Relaxed structures from a DFT study of Al substituting for Ni at the asymmetric 35.4° grain boundary (1 -4 1)/(-11 -4 5) (Σ27) in CsCl-type NiAl

They can include metastable forms and reference structures, such as a clean host or a free molecule. Learned potentials proposed many of the starting structures, and made any amorphous part.

A form of the boundary (Al145Ni137), relaxed in r2SCAN:
282
Lattice="9.498 0 0.0013 -4.3173 10.99 -0.0108 3.3549 3.5321 32.7173" pbc="T T T"
Al 0.846 1.8 -0.005
Ni 5.584 1.803 0.009
Ni -2.159 5.495 0
Al 2.59 5.495 0
Ni -0.399 9.156 -0.006
Al 4.339 9.159 0.007
Ni 3.003 0.833 0.665
Al 7.759 0.821 0.682
Al -0.009 4.466 0.662
Ni 4.733 4.469 0.673
Ni -2.99 8.134 0.698
Al 1.772 8.129 0.657
Al -0.838 7.101 1.331
Al 6.89 3.446 1.36
Ni 2.14 3.457 1.379
Ni 3.923 7.096 1.374
Ni -3.879 10.809 1.388
Al 0.854 10.81 1.37
Ni -0.451 2.452 2.021
Ni 1.323 6.057 2.001
Al 6.061 6.066 2.017
Al -1.702 9.804 2.011
Ni 3.036 9.795 2.041
Al 4.29 2.444 2.053
Ni 0.499 8.72 2.629
Al 1.712 1.45 2.741
Ni -1.279 5.029 2.706
Al 3.466 5.047 2.703
Al 5.189 8.765 2.685
Ni 6.437 1.453 2.77
Ni -2.141 7.72 3.306
Al 2.607 7.718 3.341
Al 8.644 0.475 3.415
Al 0.847 4.023 3.411
Ni 5.595 4.008 3.414
Ni 3.863 0.525 3.494
Ni 4.774 6.641 4.025
Al 0.035 6.674 3.974
Al 1.709 10.401 4.044
Al 7.757 3.009 4.121
Ni -2.996 10.437 4.06
Ni 2.993 3.041 4.163
Al -0.752 9.368 4.528
Ni 2.172 5.6 4.673
Al 6.928 5.661 4.672
Ni 3.869 9.479 4.659
Ni 0.473 2.032 4.867
Al 5.164 2.078 4.935
Al 5.985 8.362 5.263
Ni -0.453 4.595 5.433
Ni 1.299 8.363 5.366
Ni 7.257 0.953 5.506
Al 4.319 4.617 5.477
Al 2.602 1.102 5.654
Ni -1.295 7.42 5.848
Al 3.493 7.436 5.875
Ni 0.464 10.941 6.122
Ni 6.567 3.724 6.221
Al 5.247 10.926 6.237
Ni -2.008 9.854 6.347
Al 1.816 3.647 6.415
Al 0.833 6.25 6.542
Ni 5.56 6.345 6.57
Al 8.549 2.46 6.83
Al 2.643 9.941 6.831
Al 7.799 5.659 7.328
Al 0.046 8.943 7.465
Al 5.978 1.595 7.735
Ni 2.128 7.794 7.775
Al 6.856 8.082 7.783
Ni 1.115 1.669 7.896
Ni 4.714 3.794 7.877
Al 3.47 5.791 7.865
Ni -0.006 4.199 8.02
Al -1.864 10.614 8.454
Al 4.276 8.362 8.644
Al 3.399 2.056 9.043
Al 6.878 4.023 9.003
Ni 2.245 4.099 8.965
Ni 5.717 6.241 8.986
Al 0.805 6.259 9.084
Ni 8.19 2.046 9.239
Ni 0.388 10.934 9.324
Al 5.073 10.956 9.358
Al 1.663 8.86 9.787
Ni 6.339 8.912 9.906
Ni 5.561 2.395 10.136
Ni 2.996 6.771 10.051
Al 7.755 6.813 10.078
Al 0.79 2.604 10.228
Al 4.294 4.589 10.168
Ni 8.928 4.682 10.326
Al 2.558 11.389 10.481
Ni -2.249 11.463 10.6
Al -0.895 9.342 10.803
Ni 3.881 9.327 10.92
Ni 0.392 7.208 11.236
Al 5.143 7.206 11.157
Al 1.698 5.06 11.305
Ni 6.422 5.086 11.281
Ni 2.95 2.934 11.427
Al 7.671 2.962 11.47
Al -0.04 11.874 11.638
Ni 4.694 11.914 11.653
Ni 1.283 9.809 11.951
Al 6.003 9.86 12.055
Al 2.567 7.696 12.266
Ni 7.307 7.786 12.278
Ni 3.853 5.552 12.408
Al 8.551 5.599 12.487
Al 5.11 3.427 12.558
Ni 9.829 3.466 12.603
Al 1.654 1.39 12.838
Ni 2.091 12.332 12.807
Ni -1.314 10.307 13.1
Al 3.416 10.295 13.118
Al -0.025 8.21 13.383
Ni 4.725 8.207 13.382
Al 5.991 6.064 13.547
Ni 1.241 6.052 13.558
Al 2.526 3.927 13.715
Ni 7.235 3.927 13.71
Ni 3.822 1.833 13.932
Al 8.556 1.848 13.964
Al 0.832 10.751 14.228
Ni 5.557 10.78 14.269
Ni 2.142 8.666 14.496
Al 6.875 8.69 14.506
Al 3.409 6.528 14.667
Ni 8.136 6.568 14.681
Ni 4.687 4.4 14.839
Al 9.413 4.416 14.864
Al 5.982 2.308 15.083
Ni 10.715 2.322 15.074
Al -1.763 11.231 15.366
Ni 2.992 11.224 15.388
Ni -0.451 9.134 15.618
Al 4.289 9.135 15.626
Al 0.82 7.006 15.794
Ni 5.56 7.018 15.793
Ni 2.081 4.881 15.951
Al 6.839 4.892 15.981
Al 3.393 2.783 16.204
Ni 8.135 2.794 16.229
Ni 0.405 11.698 16.491
Al 5.147 11.709 16.516
Al 1.701 9.6 16.739
Ni 6.459 9.611 16.769
Ni 2.98 7.474 16.927
Al 7.72 7.486 16.926
Al 4.251 5.357 17.094
Ni 8.991 5.358 17.102
Ni 5.548 3.267 17.333
Al 10.303 3.261 17.354
Ni -2.175 12.169 17.646
Al 2.558 12.184 17.638
Al -0.873 10.075 17.856
Ni 3.853 10.092 17.881
Ni 0.404 7.923 18.039
Al 5.131 7.964 18.053
Al 1.665 5.802 18.214
Ni 6.398 5.826 18.224
Ni 2.983 3.711 18.451
Al 7.709 3.741 18.493
Al -0.016 12.643 18.756
Ni 4.718 12.659 18.788
Ni 1.305 10.565 19.01
Al 6.014 10.564 19.005
Al 2.549 8.428 19.173
Ni 7.299 8.44 19.163
Ni 3.815 6.285 19.339
Al 8.565 6.282 19.337
Al 5.124 4.197 19.602
Ni 9.854 4.185 19.62
Ni 6.449 2.16 19.913
Al 6.886 13.102 19.883
Ni -1.289 11.026 20.117
Al -0.011 8.893 20.233
Al 3.43 11.064 20.162
Ni 4.687 8.94 20.312
Ni 1.233 6.706 20.442
Al 5.973 6.796 20.454
Al 2.537 4.632 20.666
Ni 7.257 4.683 20.769
Ni 3.846 2.577 21.067
Al 8.58 2.617 21.082
Al 0.869 11.53 21.25
Ni 5.59 11.557 21.293
Ni 2.118 9.405 21.439
Al 6.842 9.431 21.415
Ni 8.148 7.284 21.484
Al 3.397 7.285 21.563
Ni 4.659 5.165 21.8
Al 9.435 5.15 21.917
Ni 10.789 3.029 22.12
Al 5.982 3.103 22.239
Ni -0.388 9.809 22.394
Al 7.75 11.888 22.492
Al 0.785 7.679 22.642
Al 4.246 9.902 22.552
Ni 2.979 12.096 22.584
Ni 5.544 7.721 22.669
Ni 2.202 5.58 22.814
Al 6.877 5.632 22.933
Al 3.467 3.535 23.362
Ni 8.152 3.557 23.396
Ni 0.35 12.445 23.482
Al 7.735 8.233 23.636
Ni 2.823 8.25 23.734
Al 1.662 10.468 23.717
Al 5.141 12.436 23.677
Ni 6.295 10.392 23.755
Al 4.264 6.129 24.076
Al 10.404 3.877 24.266
Ni 8.546 10.293 24.7
Ni 3.826 10.698 24.843
Ni 7.426 12.822 24.825
Al 1.684 6.41 24.937
Ni 6.412 6.697 24.945
Al 5.07 8.7 24.855
Al 2.562 12.897 24.985
Al 8.495 5.549 25.255
Al 0.741 8.832 25.393
Al 5.897 4.551 25.889
Al -0.009 12.032 25.89
Ni 2.98 8.146 26.15
Al 7.707 8.242 26.178
Al 6.725 10.845 26.305
Ni 10.548 4.637 26.373
Al 3.293 3.566 26.483
Ni 1.973 10.767 26.5
Ni 8.077 3.551 26.598
Al 5.048 7.055 26.845
Ni 9.835 7.072 26.872
Al 5.938 13.39 27.066
Al 4.221 9.874 27.243
Ni 1.283 13.538 27.214
Ni 8.993 9.897 27.287
Ni 7.241 6.129 27.354
Al 2.556 6.129 27.457
Al 3.376 12.413 27.785
Ni 8.067 12.46 27.854
Al 1.612 8.83 28.048
Ni 6.368 8.891 28.047
Ni 4.671 5.012 28.061
Al 9.292 5.124 28.192
Al 0.783 11.482 28.599
Ni 5.547 11.45 28.557
Al 6.832 4.091 28.677
Ni 11.536 4.054 28.66
Al 8.505 7.818 28.746
Ni 3.766 7.851 28.696
Ni 4.677 13.966 29.226
Ni 2.945 10.484 29.307
Al 7.693 10.469 29.309
Al -0.104 14.016 29.305
Al 5.933 6.774 29.379
Ni 10.681 6.772 29.414
Ni 2.103 13.038 29.95
Al 3.351 5.727 30.035
Al 5.074 9.445 30.017
Ni 9.819 9.462 30.014
Al 6.829 13.042 29.979
Ni 8.041 5.772 30.091
Ni 5.505 4.697 30.679
Al 10.242 4.688 30.709
Al 2.479 8.426 30.703
Ni 7.217 8.435 30.719
Al 4.25 12.048 30.667
Ni 8.991 12.04 30.699
Ni 12.419 3.682 31.333
Ni 4.617 7.396 31.346
Ni 6.4 11.035 31.341
Al 7.686 3.682 31.35
Al 9.378 7.39 31.389
Al 1.651 11.046 31.36
Ni 11.53 6.357 32.022
Ni 3.807 10.022 32.047
Al 0.781 13.67 32.038
Al 6.768 6.363 32.063
Al 8.549 10.026 32.058
Ni 5.537 13.658 32.055

A form of the boundary (Al147Ni139), relaxed in r2SCAN:
286
Lattice="9.498 0 0.0052 -4.3173 10.99 -0.0093 0.7058 7.2007 33.2633" pbc="T T T"
Al 0.85 1.85 0.034
Ni 5.602 1.856 0.04
Ni -2.159 5.495 0
Al 2.59 5.495 0
Ni -3.007 8.118 0.636
Al 1.744 8.12 0.635
Ni 3.028 0.822 0.687
Al 7.763 0.819 0.693
Al -0.011 4.488 0.688
Ni 4.732 4.499 0.695
Al -0.86 7.109 1.336
Ni 3.896 7.105 1.347
Ni -3.868 10.758 1.344
Al 0.882 10.777 1.335
Ni 2.155 3.497 1.41
Al 6.884 3.482 1.393
Ni -0.447 2.481 2.049
Ni 1.297 6.108 2.007
Al 6.033 6.1 2.049
Al -1.695 9.743 1.99
Ni 3.059 9.709 1.98
Al 4.304 2.472 2.062
Al 1.733 1.429 2.676
Ni 6.461 1.461 2.747
Ni -1.327 5.105 2.747
Ni 0.476 8.701 2.661
Al 5.218 8.703 2.676
Al 3.446 5.121 2.752
Ni -0.389 11.408 3.329
Al 4.32 11.393 3.312
Al 0.839 4.131 3.409
Ni -2.145 7.687 3.384
Al 2.605 7.676 3.383
Ni 5.554 4.103 3.451
Ni -2.974 10.316 4.001
Al 1.783 10.331 3.959
Ni 2.987 3.139 4.118
Al 7.728 3.093 4.115
Al 0.026 6.679 4.061
Ni 4.764 6.7 4.161
Ni 0.427 2.127 4.608
Al -0.835 9.321 4.631
Ni 3.922 9.281 4.622
Al 5.169 2.126 4.819
Ni 2.138 5.67 4.823
Al 6.912 5.668 4.814
Al -1.743 12.073 5.264
Ni 1.327 8.275 5.419
Ni 3.002 11.991 5.355
Al 6.089 8.322 5.529
Ni -0.443 4.668 5.56
Al 4.264 4.677 5.59
Ni 0.486 10.997 5.83
Al 5.235 11.035 5.835
Ni -1.211 7.273 6.002
Al 3.484 7.323 6.224
Al 1.767 3.624 6.306
Ni 6.47 3.716 6.332
Al 2.634 9.901 6.607
Ni -2.121 10.127 6.578
Al 8.639 2.557 6.684
Ni 5.613 6.266 6.761
Al 0.881 6.221 6.923
Al -0.031 9.15 7.221
Al 1.899 12.515 7.494
Al -0.66 11.848 7.693
Al 7.825 5.517 7.764
Ni 4.051 11.468 7.786
Ni 3.183 5.552 7.918
Al 5.463 9.562 8.029
Ni 7.053 7.878 8.056
Ni 1.957 8.002 8.085
Al 4.666 3.622 8.17
Ni 0.162 3.936 8.18
Al -3.21 12.355 8.502
Ni -1.739 10.15 9.031
Al 5.47 6.168 9.152
Al 2.915 10.002 9.154
Al 2.135 3.887 9.432
Ni 6.827 3.891 9.362
Ni 0.872 6.024 9.383
Al -0.44 8.004 9.357
Al 3.79 12.826 9.693
Ni -1.006 12.765 9.8
Al 0.364 10.686 10.08
Ni 5.099 10.748 10.089
Ni 7.638 6.379 10.317
Al 2.986 6.603 10.263
Al 6.395 8.559 10.311
Al -0.505 4.366 10.533
Ni 4.252 4.411 10.477
Ni 1.603 8.592 10.483
Ni -3.52 13.254 10.839
Al 1.22 13.269 10.755
Ni 2.521 11.142 11.234
Al -2.231 11.177 11.173
Al 3.86 9.03 11.437
Ni 5.103 6.882 11.536
Ni -0.919 9.085 11.468
Al 0.326 6.895 11.628
Ni 1.658 4.843 11.712
Al 6.386 4.796 11.671
Ni 7.701 2.724 11.924
Al 2.955 2.78 11.983
Ni -0.044 11.721 12.262
Al 4.695 11.652 12.298
Ni 6.015 9.539 12.513
Al 1.221 9.561 12.591
Ni 2.518 7.396 12.692
Al 7.257 7.384 12.671
Al 3.796 5.296 12.832
Ni 8.509 5.26 12.845
Al 0.351 3.22 13.096
Ni 5.115 3.222 13.087
Ni -2.635 12.144 13.409
Al 2.107 12.138 13.408
Al -1.35 10.043 13.646
Ni 3.402 10.028 13.662
Ni -0.104 7.898 13.844
Al 4.685 7.885 13.813
Al 1.191 5.776 14.005
Ni 5.945 5.752 13.962
Ni 2.498 3.697 14.223
Al 7.258 3.669 14.237
Al -0.481 12.616 14.515
Ni 4.274 12.599 14.534
Ni 0.804 10.521 14.793
Al 5.568 10.493 14.75
Ni 6.839 8.362 14.939
Al 2.079 8.369 14.952
Al 8.103 6.238 15.126
Ni 3.358 6.251 15.091
Ni 9.412 4.148 15.369
Al 4.669 4.155 15.356
Al -3.074 13.074 15.642
Ni 1.673 13.06 15.668
Ni -1.767 10.984 15.88
Al 2.974 10.97 15.896
Al -0.508 8.851 16.087
Ni 4.248 8.852 16.059
Al 5.525 6.719 16.236
Ni 0.754 6.725 16.253
Al 2.077 4.637 16.488
Ni 6.82 4.62 16.489
Ni -0.915 13.55 16.775
Al 3.828 13.532 16.775
Ni 5.15 11.445 17.01
Al 0.379 11.451 17.027
Ni 1.657 9.317 17.204
Al 6.413 9.319 17.177
Al 2.931 7.199 17.367
Ni 7.672 7.185 17.383
Ni 4.232 5.109 17.596
Al 8.979 5.096 17.621
Ni -3.507 14.022 17.894
Al 1.236 14.014 17.907
Al -2.198 11.932 18.137
Ni 2.546 11.919 18.172
Ni -0.934 9.808 18.325
Al 3.826 9.801 18.311
Ni 5.101 7.649 18.471
Al 0.337 7.677 18.513
Ni 1.631 5.571 18.729
Al 6.386 5.553 18.748
Al -1.353 14.501 19.027
Ni 3.407 14.473 19.04
Ni -0.041 12.418 19.301
Al 4.714 12.394 19.258
Ni 6.009 10.272 19.419
Al 1.219 10.285 19.45
Ni 2.502 8.142 19.601
Al 7.255 8.127 19.617
Al 3.798 6.032 19.855
Ni 8.54 6.025 19.854
Ni 0.79 14.948 20.177
Al 5.554 14.95 20.167
Ni -2.605 12.91 20.419
Al 2.108 12.874 20.431
Al -1.352 10.785 20.592
Ni 3.387 10.774 20.571
Al 4.684 8.609 20.672
Ni -0.11 8.631 20.751
Ni 5.949 6.449 21.001
Al 1.21 6.518 20.965
Ni -1.797 15.445 21.339
Al 2.95 15.39 21.28
Al 5.579 11.275 21.635
Ni 4.247 13.326 21.552
Al -0.481 13.373 21.592
Ni 0.802 11.287 21.728
Al 2.044 9.14 21.826
Ni 6.824 9.085 21.795
Ni 3.384 7.027 22.03
Al 8.135 6.993 22.09
Ni 9.425 4.915 22.424
Al 4.685 4.9 22.509
Al 6.41 13.804 22.731
Ni 4.302 9.577 22.78
Ni 1.653 13.759 22.786
Ni -1.733 11.79 22.946
Al -0.491 9.61 22.952
Al 2.919 11.567 23
Ni 0.805 7.422 23.174
Al 5.541 7.484 23.183
Ni 6.911 5.404 23.464
Al 2.115 5.344 23.57
Al 3.77 14.283 23.832
Al 6.345 10.165 23.906
Ni 5.033 12.146 23.88
Ni -0.922 14.279 23.902
Al 2.989 8.167 24.109
Al 0.435 12.001 24.112
Ni 7.643 8.019 24.233
Al 9.115 5.814 24.761
Ni 5.743 14.234 25.084
Al 1.239 14.548 25.094
Al 0.441 8.608 25.235
Ni 3.948 10.168 25.178
Ni -1.148 10.291 25.207
Ni 2.722 12.617 25.345
Ni 1.854 6.701 25.477
Al -1.921 12.652 25.499
Al 6.564 6.322 25.57
Al 4.005 5.655 25.769
Al 5.936 9.02 26.042
Al 5.023 11.949 26.34
Ni 0.292 11.903 26.502
Al -2.735 15.613 26.579
Ni 8.025 8.043 26.686
Al 3.27 8.269 26.657
Ni -0.565 14.453 26.932
Al 2.42 10.847 27.039
Al 4.138 14.546 26.957
Ni 7.115 10.897 27.261
Al 0.67 7.134 27.429
Ni 5.419 7.173 27.434
Al -0.184 9.848 27.734
Al 1.641 13.493 27.673
Ni 6.347 13.501 27.703
Ni 4.577 9.894 27.844
Ni 2.903 6.178 27.908
Al 7.647 6.097 27.999
Al -1.008 12.501 28.449
Ni 3.766 12.499 28.44
Al 0.735 16.043 28.444
Al 6.74 8.848 28.632
Ni 1.982 8.888 28.642
Ni 5.478 16.042 28.655
Ni 1.141 11.469 29.102
Ni 2.918 15.031 29.145
Al -1.823 15.076 29.149
Al 5.878 11.491 29.202
Al 4.122 7.839 29.304
Ni 8.878 7.854 29.263
Ni 0.351 14.067 29.812
Ni 6.294 6.762 29.935
Al 3.3 10.493 29.88
Ni 8.049 10.483 29.88
Al 5.066 14.038 29.854
Al 1.585 6.776 29.952
Al 2.459 13.048 30.511
Ni 7.232 13.065 30.516
Ni -0.557 16.709 30.517
Al 0.686 9.466 30.588
Ni 5.429 9.469 30.603
Al 4.172 16.741 30.587
Al -0.128 12.07 31.214
Al 1.6 15.698 31.202
Ni 6.352 15.689 31.214
Al 7.6 8.427 31.273
Ni 2.845 8.46 31.283
Ni 4.608 12.062 31.257
Al 5.022 7.392 31.928
Ni 9.773 7.411 31.92
Ni 2.009 11.064 31.916
Al 6.764 11.061 31.927
Al -0.98 14.688 31.87
Ni 3.75 14.673 31.853
Al 4.16 10.049 32.628
Ni 8.912 10.051 32.627
Ni 1.173 13.671 32.569
Al 5.916 13.682 32.575
Ni 2.877 17.348 32.576
Al -1.859 17.351 32.57
Ni 0.302 16.314 33.224
Al 5.055 16.32 33.229

A form of the boundary (Al147Ni139), relaxed in r2SCAN:
286
Lattice="9.498 0 0.0029 -4.3173 10.99 -0.0109 0.7143 7.2073 33.2615" pbc="T T T"
Al 0.85 1.85 0.034
Ni 5.602 1.856 0.04
Ni -2.159 5.495 0
Al 2.59 5.495 0
Ni -3.007 8.118 0.636
Al 1.745 8.121 0.635
Ni 3.028 0.821 0.687
Al 7.764 0.819 0.693
Al -0.011 4.488 0.688
Ni 4.731 4.499 0.695
Al -0.86 7.109 1.336
Ni 3.895 7.106 1.347
Ni -3.868 10.758 1.344
Al 0.882 10.777 1.335
Ni 2.155 3.497 1.411
Al 6.884 3.482 1.393
Ni -0.447 2.481 2.049
Ni 1.297 6.108 2.006
Al 6.032 6.1 2.049
Al -1.695 9.743 1.99
Ni 3.059 9.709 1.98
Al 4.304 2.472 2.062
Al 1.733 1.429 2.676
Ni 6.461 1.461 2.747
Ni -1.327 5.104 2.746
Ni 0.476 8.7 2.661
Al 5.218 8.704 2.676
Al 3.446 5.122 2.753
Ni -0.39 11.408 3.327
Al 4.32 11.393 3.31
Al 0.839 4.132 3.409
Ni -2.145 7.686 3.384
Al 2.605 7.676 3.383
Ni 5.554 4.103 3.45
Ni -2.973 10.317 4.001
Al 1.782 10.331 3.959
Ni 2.988 3.139 4.118
Al 7.728 3.093 4.113
Al 0.027 6.678 4.061
Ni 4.764 6.701 4.162
Ni 0.427 2.128 4.608
Al -0.835 9.321 4.631
Ni 3.922 9.282 4.622
Al 5.17 2.126 4.82
Ni 2.139 5.67 4.824
Al 6.913 5.667 4.812
Al -1.742 12.073 5.263
Ni 1.327 8.275 5.419
Ni 3.002 11.99 5.353
Al 6.089 8.322 5.526
Ni -0.442 4.668 5.561
Al 4.265 4.677 5.591
Ni 0.485 10.997 5.828
Al 5.235 11.035 5.83
Ni -1.211 7.271 6.001
Al 3.485 7.323 6.225
Al 1.768 3.624 6.307
Ni 6.47 3.717 6.335
Al 2.633 9.901 6.607
Ni -2.121 10.128 6.578
Al 8.639 2.556 6.681
Ni 5.614 6.267 6.761
Al 0.881 6.22 6.923
Al -0.032 9.149 7.22
Al 1.899 12.516 7.493
Al -0.659 11.847 7.692
Al 7.827 5.517 7.763
Ni 4.05 11.468 7.782
Ni 3.182 5.552 7.917
Al 5.463 9.561 8.026
Ni 7.054 7.878 8.054
Ni 1.956 8.001 8.085
Al 4.665 3.62 8.17
Ni 0.161 3.933 8.181
Al -3.21 12.353 8.5
Ni -1.739 10.15 9.029
Al 5.47 6.167 9.149
Al 2.916 10.001 9.153
Al 2.135 3.887 9.432
Ni 6.827 3.889 9.358
Ni 0.871 6.023 9.382
Al -0.439 8.004 9.358
Al 3.79 12.824 9.689
Ni -1.006 12.765 9.799
Al 0.364 10.685 10.079
Ni 5.099 10.747 10.085
Ni 7.637 6.379 10.314
Al 2.985 6.602 10.262
Al 6.395 8.559 10.309
Al -0.506 4.365 10.533
Ni 4.252 4.41 10.477
Ni 1.603 8.592 10.484
Ni -3.52 13.254 10.836
Al 1.22 13.269 10.754
Ni 2.521 11.142 11.232
Al -2.231 11.176 11.172
Al 3.861 9.029 11.437
Ni 5.103 6.881 11.533
Ni -0.919 9.084 11.469
Al 0.326 6.894 11.628
Ni 1.658 4.843 11.712
Al 6.386 4.795 11.669
Ni 7.701 2.724 11.922
Al 2.955 2.779 11.983
Ni -0.044 11.72 12.261
Al 4.695 11.651 12.294
Ni 6.015 9.538 12.511
Al 1.222 9.56 12.59
Ni 2.518 7.395 12.692
Al 7.257 7.383 12.669
Al 3.796 5.295 12.832
Ni 8.509 5.259 12.843
Al 0.351 3.219 13.096
Ni 5.115 3.221 13.087
Ni -2.635 12.144 13.408
Al 2.107 12.137 13.406
Al -1.35 10.042 13.645
Ni 3.403 10.027 13.658
Ni -0.104 7.897 13.844
Al 4.686 7.884 13.811
Al 1.191 5.775 14.005
Ni 5.945 5.751 13.96
Ni 2.498 3.696 14.223
Al 7.258 3.668 14.234
Al -0.481 12.616 14.514
Ni 4.274 12.598 14.53
Al 5.568 10.492 14.747
Ni 0.804 10.52 14.791
Ni 6.839 8.361 14.937
Al 2.079 8.368 14.952
Al 8.103 6.237 15.124
Ni 3.358 6.25 15.091
Ni 9.412 4.147 15.366
Al 4.669 4.155 15.356
Al -3.074 13.073 15.641
Ni 1.673 13.059 15.664
Ni -1.767 10.983 15.88
Al 2.974 10.97 15.892
Al -0.508 8.85 16.087
Ni 4.248 8.852 16.057
Al 5.525 6.718 16.234
Ni 0.755 6.724 16.253
Al 2.077 4.637 16.488
Ni 6.82 4.619 16.486
Ni -0.915 13.549 16.773
Al 3.828 13.532 16.771
Ni 5.15 11.444 17.006
Al 0.38 11.45 17.026
Ni 1.657 9.317 17.202
Al 6.413 9.318 17.173
Al 2.931 7.199 17.367
Ni 7.672 7.185 17.38
Ni 4.232 5.109 17.596
Al 8.979 5.095 17.619
Ni -3.507 14.021 17.893
Al 1.236 14.014 17.903
Al -2.198 11.931 18.136
Ni 2.547 11.918 18.168
Ni -0.934 9.807 18.323
Al 3.826 9.8 18.307
Ni 5.101 7.648 18.469
Al 0.337 7.677 18.513
Ni 1.631 5.57 18.73
Al 6.386 5.553 18.746
Al -1.353 14.5 19.025
Ni 3.408 14.472 19.036
Ni -0.04 12.417 19.3
Al 4.714 12.393 19.255
Al 1.219 10.284 19.449
Ni 6.009 10.271 19.415
Ni 2.502 8.141 19.601
Al 7.255 8.126 19.614
Al 3.798 6.031 19.853
Ni 8.54 6.025 19.851
Ni 0.79 14.947 20.173
Al 5.554 14.949 20.164
Ni -2.604 12.909 20.417
Al 2.109 12.873 20.428
Al -1.352 10.785 20.591
Ni 3.387 10.773 20.568
Ni -0.11 8.63 20.749
Al 4.684 8.608 20.67
Ni 5.949 6.448 20.998
Al 1.21 6.517 20.966
Ni -1.796 15.445 21.338
Al 2.95 15.389 21.276
Ni 4.247 13.325 21.548
Al 5.579 11.274 21.631
Al -0.481 13.373 21.591
Ni 0.802 11.287 21.727
Al 2.044 9.139 21.822
Ni 6.824 9.084 21.791
Ni 3.384 7.026 22.028
Al 8.136 6.992 22.087
Ni 9.425 4.914 22.424
Al 4.685 4.899 22.506
Al 6.411 13.803 22.727
Ni 4.302 9.577 22.776
Ni 1.653 13.758 22.783
Ni -1.732 11.789 22.945
Al -0.49 9.609 22.951
Al 2.92 11.566 22.997
Ni 0.806 7.421 23.175
Al 5.541 7.484 23.18
Ni 6.911 5.404 23.461
Al 2.115 5.344 23.57
Al 3.77 14.282 23.828
Al 6.345 10.164 23.902
Ni 5.034 12.145 23.877
Ni -0.922 14.279 23.902
Al 2.989 8.167 24.107
Al 0.435 12.001 24.111
Ni 7.644 8.018 24.23
Al 9.115 5.815 24.76
Ni 5.744 14.236 25.078
Al 1.24 14.548 25.09
Al 0.442 8.607 25.234
Ni 3.949 10.167 25.175
Ni -1.149 10.29 25.205
Ni 2.723 12.617 25.342
Ni 1.855 6.701 25.478
Al -1.922 12.651 25.497
Al 6.564 6.321 25.568
Al 4.006 5.653 25.767
Al 5.937 9.019 26.039
Al 5.024 11.948 26.337
Ni 0.291 11.901 26.499
Al -2.734 15.612 26.579
Ni 8.026 8.041 26.681
Al 3.272 8.268 26.653
Ni -0.565 14.451 26.925
Al 2.42 10.845 27.035
Al 4.137 14.545 26.953
Ni 7.116 10.897 27.258
Al 0.67 7.133 27.429
Ni 5.42 7.172 27.432
Al -0.184 9.846 27.734
Al 1.64 13.491 27.669
Ni 6.347 13.501 27.698
Ni 4.578 9.893 27.84
Ni 2.903 6.178 27.906
Al 7.647 6.095 27.996
Al -1.008 12.501 28.448
Ni 3.766 12.498 28.435
Al 0.735 16.042 28.44
Al 6.74 8.847 28.628
Ni 1.983 8.886 28.637
Ni 5.478 16.041 28.652
Ni 1.141 11.468 29.098
Ni 2.917 15.029 29.141
Al -1.823 15.075 29.147
Al 5.879 11.49 29.198
Al 4.123 7.838 29.3
Ni 8.878 7.851 29.259
Ni 0.351 14.066 29.809
Al 1.585 6.775 29.95
Ni 6.295 6.76 29.932
Al 3.3 10.492 29.876
Ni 8.05 10.482 29.876
Al 5.066 14.037 29.85
Al 2.459 13.046 30.507
Ni 7.232 13.064 30.513
Ni -0.556 16.708 30.512
Al 0.687 9.465 30.584
Ni 5.429 9.468 30.599
Al 4.172 16.739 30.584
Al -0.127 12.068 31.21
Al 1.601 15.697 31.198
Ni 6.352 15.687 31.21
Al 7.6 8.425 31.269
Ni 2.846 8.459 31.279
Ni 4.608 12.06 31.253
Ni 3.75 14.671 31.849
Al 5.023 7.391 31.924
Ni 9.773 7.41 31.916
Ni 2.01 11.063 31.912
Al 6.765 11.059 31.924
Al -0.979 14.687 31.867
Al 4.161 10.048 32.624
Ni 8.912 10.05 32.623
Ni 1.174 13.67 32.565
Al 5.916 13.68 32.572
Al -1.858 17.349 32.566
Ni 2.877 17.347 32.573
Ni 0.303 16.312 33.22
Al 5.055 16.319 33.226
